Relaxed surfaces of CoIrBe2 (Fm-3m)

Miller indices refer to the conventional cell with roughly a = 5.4 Å. A slab's termination, or an adsorbate's site, needn't be the most stable one. Unless it was free, the lattice is the bulk crystal's, which may come from another functional.

A (100) slab (8 Be, 4 Co and 4 Ir atoms, net moment 1.7 μB), relaxed in r2SCAN with the first 8 atoms held:
16
Lattice="3.7884 0 0 0 3.7884 0 0 0 24.084" pbc="T T F"
Ir 0 0 9.947
Co 1.894 1.894 9.941
Be 1.894 0 11.344
Be 0 1.894 11.344
Co 0 0 12.746
Ir 1.894 1.894 12.74
Be 1.894 0 14.134
Be 0 1.894 14.134
Co 0 0 7.122
Ir 1.894 1.894 7.197
Be 1.894 0 8.519
Be 0 1.894 8.519
Co 1.894 1.894 15.448
Ir 0 0 15.505
Be 1.894 0 16.595
Be 0 1.894 16.595

A (111) slab (32 Be, 16 Co and 16 Ir atoms), relaxed in r2SCAN:
64
Lattice="3.7884 0 0 0 13.4897 0 0 0 26.8496" pbc="T T F"
Co 0 0.209 7.39
Co 0 6.954 7.39
Be 1.894 1.435 8.064
Be 1.894 8.18 8.064
Be 0 4.577 8.158
Be 0 11.322 8.158
Ir 1.894 5.871 8.613
Ir 1.894 12.616 8.613
Ir 0 2.389 8.776
Ir 0 9.134 8.776
Be 1.894 3.66 9.43
Be 1.894 10.405 9.43
Be 0 0.109 9.66
Be 0 6.854 9.66
Co 1.894 1.315 10.324
Co 0 4.665 10.306
Co 1.894 8.06 10.324
Co 0 11.41 10.306
Be 1.894 5.805 10.96
Be 1.894 12.55 10.96
Be 0 2.397 11.101
Be 0 9.142 11.101
Ir 1.894 3.586 11.834
Ir 1.894 10.33 11.834
Ir 0 0.159 11.913
Ir 0 6.904 11.913
Be 1.894 1.36 12.581
Be 1.894 8.105 12.581
Be 0 4.671 12.654
Be 0 11.416 12.654
Co 0 2.494 13.44
Co 1.894 5.857 13.409
Co 0 9.238 13.44
Co 1.894 12.602 13.409
Be 1.894 3.68 14.196
Be 1.894 10.425 14.196
Be 0 0.245 14.268
Be 0 6.99 14.268
Ir 1.894 1.447 14.937
Ir 1.894 8.192 14.937
Ir 0 4.765 15.016
Ir 0 11.51 15.016
Be 1.894 5.953 15.749
Be 1.894 12.698 15.749
Be 0 2.545 15.889
Be 0 9.29 15.889
Co 0 0.29 16.525
Co 1.894 3.686 16.544
Co 0 7.035 16.525
Co 1.894 10.43 16.544
Be 1.894 1.497 17.189
Be 1.894 8.242 17.189
Be 0 4.691 17.42
Be 0 11.436 17.42
Ir 1.894 5.961 18.073
Ir 1.894 12.706 18.073
Ir 0 2.479 18.236
Ir 0 9.224 18.236
Be 1.894 3.773 18.691
Be 1.894 10.518 18.691
Be 0 0.17 18.786
Be 0 6.915 18.786
Co 1.894 1.397 19.459
Co 1.894 8.142 19.459

A (210) slab (40 Be, 20 Co and 20 Ir atoms, net moment 1.6 μB), relaxed in r2SCAN:
80
Lattice="5.3577 0 0 0 12.3802 0 0 0 26.3973" pbc="T T F"
Ir 2.679 2.937 7.276
Co 0 2.965 7.301
Be 1.56 1.084 7.832
Be 3.797 1.084 7.832
Be 1.295 6.933 8.032
Be 4.063 6.933 8.032
Ir 0 5.176 8.342
Co 2.679 5.202 8.372
Co 0 11.574 8.483
Ir 2.679 11.554 8.476
Be 1.467 9.597 8.999
Be 3.891 9.597 8.999
Be 1.425 3.392 9.121
Be 3.933 3.392 9.121
Ir 0 1.553 9.48
Co 0 7.803 9.612
Ir 2.679 7.771 9.559
Co 2.679 1.627 9.693
Be 1.293 5.842 10.187
Be 4.065 5.842 10.187
Be 1.439 12.184 10.309
Be 3.919 12.184 10.309
Ir 0 10.307 10.659
Co 0 4.066 10.779
Co 2.679 10.287 10.808
Ir 2.679 4.075 10.928
Be 1.255 2.182 11.365
Be 4.103 2.182 11.365
Be 1.347 8.573 11.432
Be 4.011 8.573 11.432
Co 0 0.387 11.976
Co 2.679 6.641 11.966
Ir 0 6.68 11.969
Ir 2.679 0.424 12.135
Be 1.304 10.873 12.523
Be 4.054 10.873 12.523
Be 1.185 4.819 12.563
Be 4.172 4.819 12.563
Ir 0 2.92 13.19
Co 2.679 2.9 13.19
Co 0 9.089 13.203
Ir 2.679 9.085 13.261
Be 1.19 1.042 13.819
Be 4.168 1.042 13.819
Be 1.274 7.257 13.846
Be 4.084 7.257 13.846
Ir 2.679 5.37 14.274
Co 0 5.416 14.411
Ir 0 11.553 14.364
Co 2.679 11.583 14.403
Be 1.262 3.601 15.035
Be 4.095 3.601 15.035
Be 1.263 9.712 15.013
Be 4.095 9.712 15.013
Ir 2.679 1.699 15.485
Co 0 1.738 15.6
Co 2.679 7.909 15.617
Ir 0 7.885 15.725
Be 1.414 5.963 16.082
Be 3.944 5.963 16.082
Be 1.251 12.292 16.185
Be 4.107 12.292 16.185
Co 2.679 4.184 16.706
Co 0 10.405 16.798
Ir 2.679 10.445 16.808
Ir 0 4.248 16.922
Be 1.419 2.399 17.265
Be 3.939 2.399 17.265
Be 1.359 8.717 17.468
Be 3.999 8.717 17.468
Co 0 6.633 17.908
Ir 2.679 6.722 17.876
Ir 0 0.616 18.031
Co 2.679 0.577 18.029
Be 1.255 11.193 18.345
Be 4.103 11.193 18.345
Be 1.573 4.803 18.541
Be 3.784 4.803 18.541
Co 0 2.857 19.066
Ir 2.679 2.921 19.082

A (311) slab (56 Be, 28 Co and 28 Ir atoms), relaxed in r2SCAN:
112
Lattice="8.4712 0 0 1.6942 11.6639 0 0 0 25.6672" pbc="T T F"
Ir 0.978 1.495 7.341
Ir 6.061 7.327 7.341
Be 7.821 3.082 7.686
Be 4.433 8.914 7.686
Be 5.095 0.419 7.781
Be 1.707 6.251 7.781
Co 3.346 1.825 8.047
Co 8.429 7.657 8.047
Co 6.052 4.803 8.113
Co 2.663 10.635 8.113
Be 7.574 0.8 8.447
Be 1.532 3.462 8.449
Be 4.185 6.632 8.447
Be 6.615 9.293 8.449
Ir 5.876 2.277 8.706
Ir 8.455 5.108 8.677
Ir 2.487 8.109 8.706
Ir 5.067 10.94 8.677
Be 4.168 3.728 9.257
Be 9.251 9.56 9.257
Be 1.615 0.917 9.371
Be 6.698 6.749 9.371
Co 2.51 5.359 9.575
Co 7.592 11.191 9.575
Co 8.444 2.449 9.653
Co 5.056 8.281 9.653
Be 4.21 1.15 10.039
Be 9.293 6.982 10.039
Be 6.802 3.981 10.135
Be 3.413 9.812 10.135
Ir 2.509 2.749 10.442
Ir 4.994 5.579 10.36
Ir 7.591 8.581 10.442
Ir 10.077 11.411 10.36
Be 6.756 1.477 10.748
Be 3.368 7.309 10.748
Be 0.755 4.302 10.753
Be 5.838 10.134 10.753
Co 2.537 0.031 11.208
Co 5.077 2.935 11.231
Co 7.619 5.863 11.208
Co 1.688 8.767 11.231
Be 0.826 1.57 11.553
Be 5.909 7.402 11.553
Be 3.431 4.486 11.677
Be 8.514 10.317 11.677
Ir 5.117 0.272 11.978
Ir 1.729 6.104 11.978
Ir 7.666 3.188 12.084
Ir 4.277 9.02 12.084
Be 3.44 1.823 12.434
Be 5.921 4.711 12.405
Be 8.523 7.655 12.434
Be 2.532 10.543 12.405
Co 7.626 0.537 12.807
Co 4.237 6.369 12.807
Co 1.692 3.438 12.861
Co 6.775 9.27 12.861
Be 5.878 2.152 13.233
Be 2.49 7.983 13.233
Be 8.48 5.095 13.262
Be 5.092 10.927 13.262
Ir 1.653 0.787 13.583
Ir 6.735 6.619 13.583
Ir 4.201 3.703 13.689
Ir 9.284 9.535 13.689
Be 2.499 5.321 13.99
Be 7.582 11.153 13.99
Be 8.492 2.404 14.114
Be 5.104 8.236 14.114
Co 4.241 1.04 14.436
Co 9.324 6.872 14.436
Co 6.782 3.944 14.459
Co 3.393 9.776 14.459
Be 2.562 2.497 14.919
Be 5.175 5.505 14.915
Be 7.645 8.329 14.919
Be 1.786 11.336 14.915
Ir 6.81 1.226 15.226
Ir 3.421 7.058 15.226
Ir 0.936 4.228 15.307
Ir 6.018 10.06 15.307
Be 7.599 5.826 15.532
Be 4.211 11.658 15.532
Be 5.108 2.825 15.628
Be 1.72 8.657 15.628
Co 0.874 1.526 16.014
Co 5.957 7.358 16.014
Co 3.42 4.448 16.092
Co 8.503 10.28 16.092
Be 7.703 3.058 16.296
Be 4.315 8.89 16.296
Be 5.151 0.247 16.411
Be 1.762 6.079 16.411
Ir 3.442 1.698 16.962
Ir 5.946 4.699 16.991
Ir 8.525 7.53 16.962
Ir 2.557 10.531 16.991
Be 7.786 0.513 17.219
Be 1.744 3.175 17.22
Be 4.398 6.345 17.219
Be 6.827 9.007 17.22
Co 5.972 2.149 17.62
Co 8.349 5.003 17.554
Co 2.583 7.981 17.62
Co 4.961 10.835 17.554
Be 4.223 3.556 17.886
Be 9.306 9.388 17.886
Be 1.497 0.892 17.981
Be 6.58 6.724 17.981
Ir 8.34 2.48 18.326
Ir 4.951 8.312 18.326

A (331) slab (72 Be, 36 Co and 36 Ir atoms), relaxed in r2SCAN:
144
Lattice="3.7884 0 0 0 34.329 0 0 0 25.4019" pbc="T T F"
Co 0 5.633 7.306
Co 0 22.797 7.306
Be 1.894 7.028 7.585
Be 1.894 24.193 7.585
Be 0 15.581 7.725
Be 0 32.745 7.725
Ir 0 8.207 7.825
Ir 1.894 16.805 7.806
Ir 0 25.371 7.825
Ir 1.894 33.97 7.806
Be 0 0.854 8.213
Be 1.894 9.455 8.175
Be 0 18.019 8.213
Be 1.894 26.619 8.175
Co 1.894 2.283 8.453
Co 0 10.866 8.484
Co 1.894 19.447 8.453
Co 0 28.03 8.484
Be 0 3.67 8.768
Ir 1.894 5.05 8.823
Be 1.894 12.285 8.792
Be 0 20.835 8.768
Ir 1.894 22.214 8.823
Be 1.894 29.449 8.792
Ir 0 13.623 8.893
Ir 0 30.788 8.893
Be 1.894 15.036 9.285
Be 1.894 32.201 9.285
Be 0 6.464 9.432
Be 0 23.629 9.432
Co 1.894 7.735 9.687
Co 0 16.325 9.707
Co 1.894 24.899 9.687
Co 0 33.49 9.707
Be 1.894 0.41 9.946
Be 1.894 17.574 9.946
Be 0 8.976 9.998
Be 0 26.14 9.998
Ir 1.894 10.474 10.248
Ir 1.894 27.638 10.248
Ir 0 1.892 10.254
Ir 0 19.057 10.254
Be 1.894 3.375 10.519
Be 1.894 20.54 10.519
Be 0 11.938 10.556
Be 0 29.102 10.556
Co 0 4.613 10.811
Co 1.894 13.223 10.797
Co 0 21.777 10.811
Co 1.894 30.388 10.797
Be 1.894 5.88 11.042
Be 1.894 23.044 11.042
Be 0 14.482 11.061
Be 0 31.646 11.061
Ir 1.894 15.851 11.517
Ir 1.894 33.016 11.517
Ir 0 7.259 11.574
Ir 0 24.424 11.574
Be 1.894 8.641 11.737
Be 1.894 25.805 11.737
Be 0 0.061 11.772
Be 0 17.226 11.772
Co 1.894 1.5 12.062
Co 0 10.092 12.071
Co 1.894 18.665 12.062
Co 0 27.256 12.071
Be 0 2.932 12.386
Be 1.894 11.549 12.361
Be 0 20.097 12.386
Be 1.894 28.714 12.361
Ir 1.894 4.178 12.699
Ir 0 12.781 12.703
Ir 1.894 21.343 12.699
Ir 0 29.946 12.703
Be 0 5.41 13.041
Be 1.894 14.027 13.016
Be 0 22.575 13.041
Be 1.894 31.192 13.016
Co 1.894 6.868 13.331
Co 0 15.459 13.34
Co 1.894 24.032 13.331
Co 0 32.624 13.34
Be 1.894 16.898 13.63
Be 1.894 34.062 13.63
Be 0 8.319 13.665
Be 0 25.483 13.665
Ir 1.894 9.7 13.828
Ir 1.894 26.865 13.828
Ir 0 1.108 13.885
Ir 0 18.272 13.885
Be 1.894 2.478 14.341
Be 1.894 19.642 14.341
Be 0 11.08 14.36
Be 0 28.244 14.36
Co 0 3.736 14.605
Co 1.894 12.347 14.591
Co 0 20.901 14.605
Co 1.894 29.511 14.591
Be 1.894 5.021 14.846
Be 1.894 22.186 14.846
Be 0 13.584 14.883
Be 0 30.748 14.883
Ir 1.894 15.067 15.148
Ir 1.894 32.232 15.148
Ir 0 6.486 15.154
Ir 0 23.65 15.154
Be 1.894 7.983 15.404
Be 1.894 25.148 15.404
Be 0 16.55 15.456
Be 0 33.714 15.456
Co 1.894 0.634 15.695
Co 0 9.224 15.715
Co 1.894 17.799 15.695
Co 0 26.389 15.715
Be 1.894 10.495 15.97
Be 1.894 27.66 15.97
Be 0 1.923 16.117
Be 0 19.088 16.117
Ir 1.894 3.336 16.509
Ir 1.894 20.501 16.509
Be 0 4.674 16.61
Ir 0 11.909 16.579
Be 1.894 13.289 16.634
Be 0 21.839 16.61
Ir 0 29.074 16.579
Be 1.894 30.454 16.634
Co 1.894 6.094 16.918
Co 0 14.677 16.949
Co 1.894 23.258 16.918
Co 0 31.841 16.949
Be 0 7.505 17.226
Be 1.894 16.105 17.189
Be 0 24.669 17.226
Be 1.894 33.269 17.189
Ir 0 0.154 17.596
Ir 1.894 8.753 17.577
Ir 0 17.319 17.596
Ir 1.894 25.917 17.577
Be 1.894 1.379 17.677
Be 1.894 18.543 17.677
Be 0 9.931 17.816
Be 0 27.096 17.816
Co 1.894 11.327 18.096
Co 1.894 28.491 18.096
